Relaxed structures: P3121 AlPO4(10-10) on R3m InGaZnO4(11-20)

2 cells of AlPO4(10-10) on 2 of InGaZnO4(11-20), with [1-210] along [2-201]; the film is strained by −3.7% and −4.1% in the plane and +2.7% along its normal. The learned potential PET-MAD placed the film on the substrate, for up to three pairs of terminations. DFT then relaxed up to 6 Å on each side of the interface, with the rest of the substrate held and the rest of the film rigid, and the same atoms of each slab alone.

The interface (30 Al, 22 Ga, 22 In, 208 O, 30 P and 22 Zn atoms), relaxed in r2SCAN+rVV10:
334
Lattice="-3.822 8.5737 0 -11.4659 0 0 0 0 56" pbc="T T F"
O -13.31 4.18 7.242
O -7.577 4.18 7.242
O -13.363 7.833 7.272
O -7.63 7.833 7.272
O -11.153 2.14 7.352
O -5.42 2.14 7.352
O -9.683 5.733 7.385
O -3.95 5.733 7.385
In -9.531 3.436 7.499
In -3.798 3.436 7.499
Ga -13.57 6.018 7.513
Ga -7.837 6.018 7.513
Zn -11.1 0.28 7.611
Zn -5.367 0.28 7.611
O -8.553 2 8.912
O -2.82 2 8.912
In -12.398 3.05 8.913
In -6.665 3.05 8.913
O -10.439 8.067 8.88
O -4.706 8.067 8.88
Zn -12.371 8.566 8.894
Zn -6.638 8.566 8.894
Ga -10.542 6.088 8.994
Ga -4.809 6.088 8.994
O -12.428 6.097 9.057
O -6.695 6.097 9.057
O -10.586 4.138 9.226
O -4.853 4.138 9.226
O -11.488 1.94 10.642
O -5.755 1.94 10.642
O -7.678 4.095 10.636
O -1.945 4.095 10.636
O -13.33 8.072 10.606
O -7.597 8.072 10.606
In -9.554 2.963 10.669
In -3.821 2.963 10.669
Ga -13.383 6.053 10.673
Ga -7.65 6.053 10.673
O -9.55 6.177 10.651
O -3.817 6.177 10.651
Zn -15.267 8.552 10.662
Zn -9.534 8.552 10.662
Zn -8.599 0.006 12.299
Zn -2.866 0.006 12.299
O -8.599 1.974 12.299
O -2.866 1.974 12.299
In -12.421 3.033 12.299
In -6.688 3.033 12.299
O -10.51 4.107 12.299
O -4.777 4.107 12.299
O -12.421 6.074 12.299
Ga -10.51 6.055 12.299
O -6.688 6.074 12.299
Ga -4.777 6.055 12.299
O -10.51 8.024 12.299
O -4.777 8.024 12.299
Zn -11.466 0.006 13.954
Zn -5.733 0.006 13.954
O -11.466 1.974 13.954
O -5.733 1.974 13.954
In -9.555 3.033 13.954
In -3.822 3.033 13.954
O -7.644 4.107 13.954
O -1.911 4.107 13.954
Ga -13.377 6.055 13.954
O -9.555 6.074 13.954
Ga -7.644 6.055 13.954
O -3.822 6.074 13.954
O -13.377 8.024 13.954
O -7.644 8.024 13.954
Zn -8.599 0.006 15.608
Zn -2.866 0.006 15.608
O -8.599 1.974 15.608
O -2.866 1.974 15.608
In -12.421 3.033 15.608
In -6.688 3.033 15.608
O -10.51 4.107 15.608
O -4.777 4.107 15.608
O -12.421 6.074 15.608
Ga -10.51 6.055 15.608
O -6.688 6.074 15.608
Ga -4.777 6.055 15.608
O -10.51 8.024 15.608
O -4.777 8.024 15.608
Zn -11.466 0.006 17.263
Zn -5.733 0.006 17.263
O -11.466 1.974 17.263
O -5.733 1.974 17.263
In -9.555 3.033 17.263
In -3.822 3.033 17.263
O -7.644 4.107 17.263
O -1.911 4.107 17.263
Ga -13.377 6.055 17.263
O -9.555 6.074 17.263
Ga -7.644 6.055 17.263
O -3.822 6.074 17.263
O -13.377 8.024 17.263
O -7.644 8.024 17.263
Zn -8.599 0.006 18.918
Zn -2.866 0.006 18.918
O -8.599 1.974 18.918
O -2.866 1.974 18.918
In -12.421 3.033 18.918
In -6.688 3.033 18.918
O -10.51 4.107 18.918
O -4.777 4.107 18.918
O -12.421 6.074 18.918
Ga -10.51 6.055 18.918
O -6.688 6.074 18.918
Ga -4.777 6.055 18.918
O -10.51 8.024 18.918
O -4.777 8.024 18.918
O -5.76 1.925 20.539
In -9.569 3.035 20.505
Zn -9.511 8.557 20.541
O -11.474 1.916 20.553
In -3.82 2.937 20.585
O -7.672 4.126 20.561
O -1.904 4.085 20.614
Ga -13.386 6.034 20.564
O -9.588 6.121 20.604
Ga -7.647 6.056 20.551
O -3.805 6.153 20.56
O -13.339 8.036 20.605
O -7.607 8.05 20.606
Zn -3.833 8.509 20.661
O -4.815 4.063 22.029
Zn -8.473 0.105 22.117
O -8.543 2.028 22.067
O -10.62 4.117 22.133
O -6.639 6.132 22.13
In -12.455 2.882 22.237
Ga -4.762 5.976 22.23
Ga -10.6 6.098 22.244
O -2.897 1.96 22.337
In -6.607 3.016 22.264
O -12.514 6.147 22.263
O -10.461 8.049 22.291
Zn -6.572 8.544 22.328
O -4.646 7.933 22.465
In -9.365 3.335 23.619
Zn -5.395 0.203 23.653
O -3.907 5.5 23.822
Ga -13.557 5.803 23.802
O -9.546 5.896 23.841
Ga -7.621 6.054 23.764
O -11.617 1.839 23.878
O -5.499 2.05 23.853
O -7.488 4.238 23.857
O -7.576 7.862 23.948
In -3.89 3.341 24.078
O -13.18 3.967 24.158
Zn -3.958 8.411 24.343
O -8.691 1.617 24.564
O -13.721 7.423 24.638
O -11.387 6.91 24.806
O -10.714 4.268 25.108
Al -11.913 2.909 25.278
P -10.434 5.813 25.342
P -9.153 1.649 25.995
Al -12.754 7.144 26.143
O -4.7 7.834 26.131
O -10.629 1.864 26.183
O -9.223 6.002 26.284
O -3.723 3.576 26.357
O -8.739 0.281 26.661
O -1.361 2.871 26.737
O -11.521 5.876 26.824
O -8.309 2.531 26.916
O -14.113 6.801 27.258
P -2.712 3.123 27.392
P -4.098 7.308 27.411
Al -10.085 5.705 27.892
O -4.912 6.147 28.029
O -3.146 1.8 28.057
Al -8.078 1.241 28.157
O -9.905 4.016 28.383
O -4.105 8.434 28.52
O -2.417 4.117 28.579
O -11.488 8.13 28.612
O -6.834 2.09 28.953
O -9.001 6.536 28.968
O -9.666 1.636 29.285
O -4.971 3.583 29.532
Al -5.192 5.314 29.519
O -11.667 5.86 29.546
O -6.932 7.839 29.459
Al -3.259 0.984 29.56
P -10.055 3.165 29.614
P -11.962 7.365 29.828
Al -10.776 0.234 29.884
Al -12.743 4.419 29.868
P -7.818 6.684 29.92
P -5.789 2.388 29.999
O -11.52 3.138 30.045
O -6.906 5.457 29.968
O -13.442 7.527 30.109
O -4.868 1.192 30.209
O -9.146 3.62 30.738
O -2.16 1.534 30.809
O -4.116 5.82 30.832
O -11.195 7.949 30.99
O -6.489 2.658 31.317
O -8.4 6.945 31.317
O -11.452 0.507 31.484
O -13.363 4.794 31.484
P -1.375 0.91 31.966
Al -8.041 3.074 31.985
P -3.286 5.197 31.966
Al -9.952 7.361 31.985
O -3.998 3.943 32.462
O -5.909 8.23 32.462
O -8.785 1.647 32.643
O -10.696 5.934 32.643
O -1.264 1.941 33.08
O -3.175 6.228 33.08
O -7.86 4.232 33.267
O -9.771 8.519 33.267
O -4.027 1.394 33.849
O -10.699 3.745 33.783
O -5.938 5.681 33.849
O -12.61 8.032 33.783
P -8.998 0.953 33.979
Al -4.223 3.109 33.961
P -10.909 5.24 33.979
Al -6.134 7.396 33.961
P -4.887 0.223 34.325
Al -11.608 2.373 34.331
P -6.798 4.51 34.325
Al -13.519 6.66 34.331
O -10.42 1.141 34.495
O -5.871 3.31 34.486
O -12.331 5.428 34.495
O -7.782 7.597 34.486
O -8.034 1.514 35.015
O -9.945 5.801 35.015
O -3.121 3.688 35.177
O -5.032 7.975 35.177
O -5.534 0.514 35.668
O -7.444 4.801 35.668
O -12.407 2.65 35.835
O -14.318 6.937 35.835
Al -7.086 0.93 36.336
P -2.33 3.054 36.317
Al -8.997 5.217 36.336
P -4.241 7.34 36.317
O -3.043 1.799 36.813
O -4.954 6.086 36.813
O -9.74 3.791 36.994
O -11.651 8.078 36.994
O -2.219 4.085 37.431
O -4.13 8.371 37.431
O -6.905 2.089 37.618
O -8.816 6.376 37.618
O -9.744 1.602 38.135
O -11.655 5.889 38.135
O -4.982 3.538 38.2
O -6.894 7.825 38.2
Al -3.268 0.965 38.312
P -9.953 3.097 38.33
Al -5.179 5.252 38.312
P -11.864 7.384 38.33
Al -10.652 0.23 38.682
P -5.842 2.367 38.676
Al -12.563 4.516 38.682
P -7.753 6.654 38.676
O -4.916 1.166 38.837
O -11.376 3.284 38.846
O -6.827 5.453 38.837
O -13.287 7.571 38.846
O -8.99 3.658 39.366
O -10.901 7.944 39.366
O -2.165 1.545 39.528
O -4.076 5.831 39.528
O -6.489 2.658 40.019
O -8.4 6.945 40.019
O -11.452 0.507 40.186
O -13.363 4.794 40.186
P -1.375 0.91 40.668
Al -8.041 3.074 40.687
P -3.286 5.197 40.668
Al -9.952 7.361 40.687
O -3.998 3.943 41.164
O -5.909 8.23 41.164
O -8.785 1.647 41.345
O -10.696 5.934 41.345
O -1.262 1.948 41.784
O -3.172 6.234 41.784
O -7.737 4.221 41.969
O -9.648 8.508 41.969
O -10.618 3.772 42.548
O -12.529 8.059 42.548
O -3.928 1.418 42.568
O -5.839 5.705 42.568
P -9.002 0.971 42.699
Al -4.069 3.165 42.716
P -10.913 5.258 42.699
Al -5.98 7.452 42.716
P -4.826 0.292 43.042
P -6.737 4.579 43.042
Al -11.615 2.402 43.072
Al -13.526 6.689 43.072
O -10.433 1.137 43.169
O -12.344 5.424 43.169
O -5.842 3.306 43.387
O -7.753 7.593 43.387
O -8.075 1.634 43.722
O -9.986 5.921 43.722
O -3.107 3.893 43.903
O -5.018 8.18 43.903
O -5.515 0.666 44.347
O -7.426 4.953 44.347
O -12.409 2.828 44.513
O -14.32 7.114 44.513
Al -6.654 1.988 44.592
Al -8.565 6.275 44.592
P -2.247 3.378 45.13
P -4.158 7.665 45.13
O -3.037 2.071 45.545
O -4.948 6.358 45.545
O -0.181 0.078 46.195
O -6.795 2.51 46.175
O -2.092 4.365 46.195
O -8.706 6.797 46.175
Al -3.597 1.213 46.88
Al -5.508 5.5 46.88
O -5.027 3.909 47.17
O -6.938 8.196 47.17
P -6.037 2.741 47.549
P -7.948 7.028 47.549
O -5.054 1.54 47.664
O -6.965 5.826 47.664
O -6.925 2.965 48.675
O -8.835 7.252 48.675

The strained slab of P3121 AlPO4(10-10) alone (30 Al, 120 O and 30 P atoms), relaxed in r2SCAN+rVV10:
180
Lattice="-3.822 8.5737 0 -11.4659 0 0 0 0 38.4" pbc="T T F"
O -8.193 1.932 6.987
O -11.794 6.597 7.686
O -11.199 4.121 7.912
O -10.504 1.525 8.03
P -8.965 1.709 8.192
P -10.972 5.528 8.385
Al -11.743 2.576 8.605
O -9.505 5.762 8.797
O -2.042 3.053 8.856
O -8.518 0.361 9.053
O -4.978 8.064 9.131
Al -12.649 7.212 9.214
O -8.709 2.595 9.468
O -14.241 6.886 9.701
O -11.574 5.801 9.889
P -4.207 7.356 10.154
O -11.891 2.369 10.4
P -1.917 2.808 10.371
Al -9.841 5.649 10.568
Al -8.28 1.345 10.676
O -4.848 6.066 10.749
O -2.905 1.756 10.845
O -9.866 4.049 11.211
O -11.954 8.134 11.227
O -2.085 4.038 11.309
O -3.961 8.26 11.419
O -8.902 6.617 11.624
O -7.005 2.039 11.658
O -9.692 1.678 12.06
O -5.093 3.562 12.161
Al -5.198 5.301 12.24
Al -3.282 1.007 12.344
O -6.872 7.872 12.282
P -10.029 3.19 12.432
O -11.644 5.957 12.428
P -11.97 7.447 12.609
Al -10.693 0.23 12.712
P -5.91 2.379 12.668
Al -12.613 4.486 12.709
O -6.903 5.476 12.723
P -7.781 6.721 12.682
O -4.944 1.202 12.813
O -11.434 3.221 13.004
O -13.346 7.612 13.219
O -9.066 3.685 13.484
O -10.936 8.101 13.499
O -2.195 1.577 13.584
O -4.12 5.802 13.554
O -6.501 2.675 14.059
O -8.412 6.962 14.059
O -11.464 0.524 14.226
O -13.375 4.811 14.226
P -1.387 0.927 14.708
Al -8.053 3.091 14.727
P -3.298 5.214 14.708
Al -9.964 7.378 14.727
O -4.01 3.96 15.204
O -5.921 8.247 15.204
O -8.797 1.664 15.385
O -10.708 5.951 15.385
O -1.276 1.958 15.822
O -3.186 6.245 15.822
O -7.872 4.25 16.009
O -9.783 8.536 16.009
O -10.711 3.762 16.525
O -12.622 8.049 16.525
O -4.039 1.411 16.591
O -5.95 5.698 16.591
P -9.009 0.97 16.721
Al -4.235 3.126 16.703
P -10.921 5.257 16.721
Al -6.146 7.413 16.703
P -4.899 0.24 17.067
Al -11.62 2.39 17.073
P -6.809 4.527 17.067
Al -13.531 6.677 17.073
O -10.432 1.158 17.236
O -5.883 3.327 17.228
O -12.343 5.444 17.236
O -7.794 7.614 17.228
O -8.046 1.531 17.757
O -9.957 5.818 17.757
O -3.133 3.705 17.919
O -5.044 7.992 17.919
O -5.545 0.531 18.41
O -7.456 4.818 18.41
O -12.419 2.667 18.577
O -14.33 6.954 18.577
Al -7.098 0.947 19.078
P -2.342 3.071 19.059
Al -9.008 5.234 19.078
P -4.253 7.357 19.059
O -3.055 1.816 19.555
O -4.966 6.103 19.555
O -9.752 3.808 19.736
O -11.663 8.095 19.736
O -2.231 4.102 20.173
O -4.142 8.389 20.173
O -6.917 2.106 20.36
O -8.828 6.393 20.36
O -9.756 1.619 20.877
O -4.994 3.555 20.942
O -11.667 5.906 20.877
O -6.905 7.842 20.942
Al -3.28 0.982 21.055
P -9.965 3.114 21.072
Al -5.191 5.269 21.055
P -11.876 7.401 21.072
Al -10.664 0.246 21.424
P -5.854 2.384 21.418
Al -12.575 4.533 21.424
P -7.765 6.67 21.418
O -4.928 1.183 21.579
O -11.388 3.301 21.588
O -6.839 5.47 21.579
O -13.299 7.588 21.588
O -9.002 3.675 22.108
O -10.913 7.961 22.108
O -2.177 1.562 22.27
O -4.088 5.848 22.27
O -6.501 2.675 22.761
O -8.412 6.962 22.761
O -11.464 0.524 22.928
O -13.375 4.811 22.928
P -1.387 0.927 23.41
Al -8.053 3.091 23.429
P -3.298 5.214 23.41
Al -9.964 7.378 23.429
O -4.01 3.96 23.906
O -5.921 8.247 23.906
O -8.797 1.664 24.087
O -10.708 5.951 24.087
O -1.274 1.965 24.526
O -3.184 6.251 24.526
O -7.749 4.238 24.711
O -9.66 8.525 24.711
O -3.94 1.435 25.31
O -10.63 3.789 25.29
O -5.851 5.722 25.31
O -12.541 8.076 25.29
P -9.014 0.988 25.441
P -10.925 5.275 25.441
Al -4.081 3.182 25.458
Al -5.992 7.469 25.458
P -4.838 0.309 25.784
Al -11.627 2.419 25.814
P -6.749 4.596 25.784
Al -13.538 6.706 25.814
O -10.445 1.154 25.911
O -12.356 5.441 25.911
O -5.854 3.323 26.129
O -7.765 7.61 26.129
O -8.087 1.651 26.464
O -9.998 5.938 26.464
O -3.119 3.91 26.645
O -5.03 8.197 26.645
O -5.527 0.683 27.089
O -7.438 4.97 27.089
Al -6.665 2.005 27.334
O -12.421 2.845 27.255
Al -8.576 6.292 27.334
O -14.332 7.131 27.255
P -2.259 3.395 27.872
P -4.17 7.682 27.872
O -3.049 2.088 28.287
O -4.96 6.375 28.287
O -0.193 0.095 28.937
O -6.806 2.527 28.917
O -2.104 4.382 28.937
O -8.717 6.814 28.917
Al -3.609 1.23 29.622
Al -5.52 5.517 29.622
O -5.039 3.926 29.913
O -6.95 8.213 29.913
P -6.049 2.758 30.291
P -7.96 7.045 30.291
O -5.066 1.557 30.406
O -6.977 5.843 30.406
O -6.936 2.982 31.417
O -8.847 7.269 31.417
